Relaxed crystal structures

La2Ce2O7 (Fd-3m), relaxed in r2SCAN+rVV10:
{"group": "Fd-3m", "origin": 2, "cell": {"a": 11.154}, "sites": [["La", "16c", 0, 0, 0], ["Ce", "16d", 0.5, 0.5, 0.5], ["O", "8a", 0.125, 0.125, 0.125], ["O", "48f", 0.4055, 0.125, 0.125]]}

CaSiO3 (P-1), relaxed in r2SCAN+rVV10:
{"group": "P-1", "cell": {"a": 6.616, "b": 6.66, "c": 9.223, "alpha": 69.97, "beta": 83.32, "gamma": 76.17}, "sites": [["Ca", "2i", 0.0715, 0.4251, 0.3342], ["Ca", "2i", 0.238, 0.255, 0.0011], ["Ca", "2i", 0.41, 0.772, 0.3541], ["Si", "2i", 0.0459, 0.0213, 0.6972], ["Si", "2i", 0.271, 0.7751, 0.9846], ["Si", "2i", 0.397, 0.6594, 0.7063], ["O", "2i", 0.0415, 0.7317, 0.4055], ["O", "2i", 0.1274, 0.6009, 0.0595], ["O", "2i", 0.1384, 0.0062, 0.862], ["O", "2i", 0.137, 0.1132, 0.2649], ["O", "2i", 0.2512, 0.9009, 0.612], ["O", "2i", 0.2697, 0.4696, 0.7437], ["O", "2i", 0.3853, 0.8454, 0.0963], ["O", "2i", 0.4079, 0.3862, 0.4066], ["O", "2i", 0.4573, 0.6907, 0.8651]]}

Sn2OF5 (C2/m), relaxed in r2SCAN+rVV10:
{"group": "C2/m", "cell": {"a": 9.115, "b": 6.66, "c": 8.239, "beta": 116.26}, "sites": [["Sn", "2a", 0, 0, 0], ["Sn", "2c", 0, 0, 0.5], ["Sn", "4i", 0.4704, 0, 0.1769], ["O", "4g", 0, 0.3051, 0], ["F", "4i", 0.1058, 0, 0.2635], ["F", "4i", 0.2217, 0, -0.006], ["F", "4i", 0.3012, 0, 0.6424], ["F", "8j", 0.0926, 0.29, 0.7009]]}

Sn2OF5 (P-1), no spin, relaxed in r2SCAN+rVV10:
{"group": "P-1", "cell": {"a": 5.601, "b": 5.681, "c": 8.238, "alpha": 111.24, "beta": 110.67, "gamma": 72.31}, "sites": [["Sn", "1a", 0, 0, 0], ["Sn", "1b", 0, 0, 0.5], ["Sn", "2i", 0.4666, 0.4744, 0.177], ["O", "2i", 0.7022, 0.3123, 0.0054], ["F", "2i", 0.1112, 0.1001, 0.2635], ["F", "2i", 0.2354, 0.2085, 0.9945], ["F", "2i", 0.3208, 0.2813, 0.6428], ["F", "2i", 0.8202, 0.3866, 0.7105], ["F", "2i", 0.3781, 0.7833, 0.6906]]}

Tl3BO3 (P63/m), relaxed in r2SCAN+rVV10:
{"group": "P6_3/m", "cell": {"a": 9.231, "c": 3.662}, "sites": [["Tl", "6h", 0.3542, 0.0607, 0.25], ["B", "2c", "1/3", "2/3", 0.25], ["O", "6h", 0.1605, 0.5878, 0.25]]}

Li3AuO3 (P42/mnm), relaxed in r2SCAN+rVV10:
{"group": "P4_2/mnm", "cell": {"a": 9.073, "c": 3.545}, "sites": [["Li", "4f", 0.1671, 0.1671, 0], ["Li", "8i", 0.1408, 0.5916, 0], ["Au", "4f", 0.3817, 0.3817, 0], ["O", "4g", 0.3926, 0.6074, 0], ["O", "8i", 0.1629, 0.3808, 0]]}

MgSeO4 (Cmcm), relaxed in r2SCAN+rVV10:
{"group": "Cmcm", "cell": {"a": 5.433, "b": 8.136, "c": 6.441}, "sites": [["Mg", "4a", 0, 0, 0], ["Se", "4c", 0, 0.3536, 0.25], ["O", "8f", 0, 0.2463, 0.0379], ["O", "8g", 0.2475, 0.4744, 0.25]]}

CaTeO3 (P21), relaxed in r2SCAN+rVV10:
{"group": "P2_1", "cell": {"a": 8.292, "b": 5.665, "c": 11.271, "beta": 110.22}, "sites": [["Ca", "2a", 0.0023, 0, 0.1332], ["Ca", "2a", 0.0222, 0.9253, 0.6159], ["Ca", "2a", 0.2956, 0.9829, 0.9442], ["Te", "2a", 0.2598, 0.4944, 0.1715], ["Te", "2a", 0.3177, 0.9049, 0.4745], ["Te", "2a", 0.3352, 0.4203, 0.7493], ["O", "2a", 0.0743, 0.396, 0.2168], ["O", "2a", 0.1481, 0.2396, 0.7525], ["O", "2a", 0.1526, 0.7259, 0.0509], ["O", "2a", 0.1779, 0.1439, 0.4966], ["O", "2a", 0.1885, 0.6702, 0.5153], ["O", "2a", 0.2118, 0.258, 0.0482], ["O", "2a", 0.2435, 0.698, 0.7914], ["O", "2a", 0.2503, 0.8794, 0.3001], ["O", "2a", 0.4735, 0.3054, 0.9083]]}

BiAsO4 (P21/c), relaxed in r2SCAN+rVV10:
{"group": "P2_1/c", "cell": {"a": 6.722, "b": 7.145, "c": 8.289, "beta": 126.89}, "sites": [["Bi", "4e", 0.195, 0.1359, 0.2811], ["As", "4e", 0.3146, 0.6629, 0.2015], ["O", "4e", 0.132, 0.6441, 0.6117], ["O", "4e", 0.1656, 0.5002, 0.2377], ["O", "4e", 0.3599, 0.6039, 0.025], ["O", "4e", 0.385, 0.2078, 0.108]]}

BaCa2Si3O9 (P-1), relaxed in r2SCAN+rVV10:
{"group": "P-1", "cell": {"a": 6.668, "b": 6.719, "c": 9.588, "alpha": 88.32, "beta": 69.74, "gamma": 77.7}, "sites": [["Ba", "2i", 0.171, 0.4533, 0.1509], ["Ca", "2i", 0.2253, 0.9388, 0.8274], ["Ca", "2i", 0.2739, 0.223, 0.4893], ["Si", "2i", 0.2308, 0.7346, 0.4811], ["Si", "2i", 0.2918, 0.9418, 0.1948], ["Si", "2i", 0.3751, 0.4049, 0.777], ["O", "2i", 0.0394, 0.6382, 0.5873], ["O", "2i", 0.1366, 0.8611, 0.3547], ["O", "2i", 0.1542, 0.0099, 0.0881], ["O", "2i", 0.2248, 0.6029, 0.8769], ["O", "2i", 0.2324, 0.2671, 0.737], ["O", "2i", 0.3374, 0.8736, 0.5556], ["O", "2i", 0.4003, 0.1143, 0.2334], ["O", "2i", 0.4261, 0.5433, 0.3718], ["O", "2i", 0.4834, 0.7289, 0.1233]]}

Ag3VO4 (I-42m), relaxed in r2SCAN+rVV10:
{"group": "I-42m", "cell": {"a": 4.946, "c": 9.752}, "sites": [["Ag", "2a", 0, 0, 0], ["Ag", "4d", 0, 0.5, 0.25], ["V", "2b", 0, 0, 0.5], ["O", "8i", 0.2013, 0.2013, 0.3984]]}

PbGa2O4 (Ama2), relaxed in r2SCAN+rVV10:
{"group": "Ama2", "cell": {"a": 8.527, "b": 9.373, "c": 5.211}, "sites": [["Pb", "4b", 0.25, 0.0241, 0], ["Ga", "8c", 0.0523, 0.173, 0.4631], ["O", "4a", 0, 0, 0.3231], ["O", "4b", 0.25, 0.1908, 0.3186], ["O", "8c", 0.0613, 0.1822, 0.8132]]}

ThO2 (Fm-3m), relaxed in r2SCAN+rVV10:
{"group": "Fm-3m", "cell": {"a": 5.587}, "sites": [["Th", "4a", 0, 0, 0], ["O", "8c", 0.25, 0.25, 0.25]]}

YGaO3 (P63cm), relaxed in r2SCAN+rVV10:
{"group": "P6_3cm", "cell": {"a": 6.031, "c": 11.614}, "sites": [["Y", "2a", 0, 0, 0], ["Y", "4b", "1/3", "2/3", 0.0413], ["Ga", "6c", 0.3343, 0, 0.2746], ["O", "2a", 0, 0, 0.296], ["O", "4b", "1/3", "2/3", 0.2568], ["O", "6c", 0.3063, 0, 0.1128], ["O", "6c", 0.3598, 0, 0.4355]]}
